Relaxed point defects in TiSr2O4 (I4/mmm)

Each is one defect in a periodic cell, named by the atoms that it adds and removes. Nearby atoms may have rearranged, and its site needn't be the most stable one. Unless it was free, the lattice is the bulk crystal's, which may come from another functional.

Ti in place of one O atom (O35Sr18Ti10, charge +5, atomic moments summing to 0.5 μB), relaxed in r2SCAN:
63
Lattice="-5.8328 -5.8328 -6.2928 -5.8328 5.8328 -6.2928 5.8328 -5.8328 -6.2928" pbc="T T T"
O -3.905 -3.887 -14.603
Sr -1.93 -5.833 -14.482
Sr -1.931 -9.607 -14.432
Sr -1.932 -2.059 -14.433
Sr -5.775 -1.946 -14.403
Sr -5.715 -5.833 -14.268
Ti -3.898 -7.747 -12.655
O -1.927 -7.647 -12.692
O -1.927 -4.019 -12.693
O -5.856 -3.865 -12.674
Ti -3.898 -3.918 -12.655
O -7.762 -1.983 -12.704
O -3.928 -5.833 -12.618
O -3.793 -1.943 -12.572
O -0.038 -9.74 -12.524
O -0.038 -1.926 -12.525
O -9.799 0 -12.487
Ti -7.749 -3.899 -12.374
O -1.853 -0.001 -11.897
Sr -1.922 -9.184 -10.916
Sr -1.922 -2.482 -10.915
Sr -1.941 -5.833 -10.782
Sr -9.676 -1.977 -10.785
Sr -5.751 -1.907 -10.755
Sr -5.718 -5.832 -10.725
O -7.732 0 -10.686
O -3.904 -7.715 -10.638
O 0.053 -7.719 -10.615
O -3.904 -3.952 -10.637
O 0.052 -3.948 -10.615
O -7.748 -3.806 -10.568
O -3.939 0.001 -10.426
Ti -2.14 0 -9.861
O -1.94 -1.426 -8.741
O -1.941 1.426 -8.741
O -1.983 -5.833 -8.274
O -5.78 -1.986 -8.266
O 1.929 -1.947 -8.311
O -5.78 1.985 -8.267
O 2.221 -5.833 -8.18
Sr -3.891 -3.879 -8.119
Sr 0.058 -3.887 -8.11
Sr -3.891 3.879 -8.119
Sr -4.06 0 -7.917
O -1.929 -3.85 -6.411
O -0.023 -1.969 -6.381
Ti -1.921 -5.833 -6.334
O 0.095 -5.833 -6.331
Ti 2.006 -5.833 -6.331
O 2.04 -3.89 -6.279
O -3.827 -1.964 -6.345
Ti -5.79 -1.919 -6.334
O -5.785 0 -6.281
Ti -5.79 1.919 -6.335
O -3.827 1.963 -6.345
O -1.918 0 -6.182
Ti -1.916 -1.934 -6.081
Sr -3.843 -3.855 -4.492
Sr 0.082 -3.926 -4.463
Sr -3.944 0 -4.399
O -1.915 -2.027 -4.276
O -0.155 0 -1.936
Ti -0.024 0 -0.123

Ti in place of one Sr atom (O36Sr17Ti10, charge +2), relaxed in r2SCAN:
63
Lattice="-5.8328 -5.8328 -6.2928 -5.8328 5.8328 -6.2928 5.8328 -5.8328 -6.2928" pbc="T T T"
O -3.875 -3.875 -14.511
Sr -1.913 -9.742 -14.399
Sr -2.037 -5.784 -14.425
Sr -5.79 -2.067 -14.418
Sr -1.993 -2.003 -14.386
O -2.003 -7.762 -12.77
O -7.768 -1.992 -12.749
Ti -3.911 -3.913 -12.567
O -1.909 -3.872 -12.578
O -3.886 -1.903 -12.591
O -1.921 0.021 -12.558
O -0.011 -9.754 -12.54
Ti -3.93 -7.734 -12.462
O -9.762 -0.005 -12.52
O -3.845 -5.801 -12.407
O -5.808 -3.822 -12.398
Sr -1.978 -1.962 -10.853
Sr -5.759 -5.765 -10.749
Sr -1.901 -5.798 -10.747
Sr -5.802 -1.879 -10.747
O -3.775 -7.847 -10.581
O -0.046 -7.775 -10.648
O 0.107 -3.898 -10.634
O -7.871 -3.77 -10.574
O -7.774 -0.039 -10.643
O -3.903 0.102 -10.631
O -3.794 -3.796 -10.54
O -0.073 -0.079 -10.335
Ti -0.272 -0.273 -8.543
O -1.579 -1.574 -8.404
O -5.824 -5.822 -8.297
O -2.041 -5.804 -8.289
O 2.006 -5.838 -8.293
O -5.813 -2.026 -8.292
O 1.338 -1.4 -8.308
O -1.386 1.331 -8.311
O -5.851 1.994 -8.292
Sr -3.891 -3.876 -8.104
Sr -0.026 -3.786 -8.117
Sr -3.802 -0.021 -8.122
Sr -3.923 3.911 -8.109
O 1.925 -3.809 -6.459
O -3.81 1.936 -6.479
Ti -1.937 -5.852 -6.361
O -0.01 -5.814 -6.356
Ti 1.926 -5.826 -6.36
O -1.954 -3.858 -6.372
O -3.864 -1.94 -6.395
Ti -5.847 -1.935 -6.339
O -5.827 -0.004 -6.346
Ti -5.825 1.924 -6.338
O -5.819 3.914 -6.287
Ti -1.905 1.897 -6.15
O -0.034 -1.961 -6.04
Ti -1.946 -1.943 -6.032
O -1.962 -0.024 -6.012
Sr 3.911 -3.94 -4.478
Sr -3.93 3.925 -4.474
Sr -3.931 -3.951 -4.439
Sr 0.002 -3.99 -4.449
Sr -3.984 0.004 -4.44
O -2.105 -2.092 -4.219
Ti -0.009 -0.01 -0.149
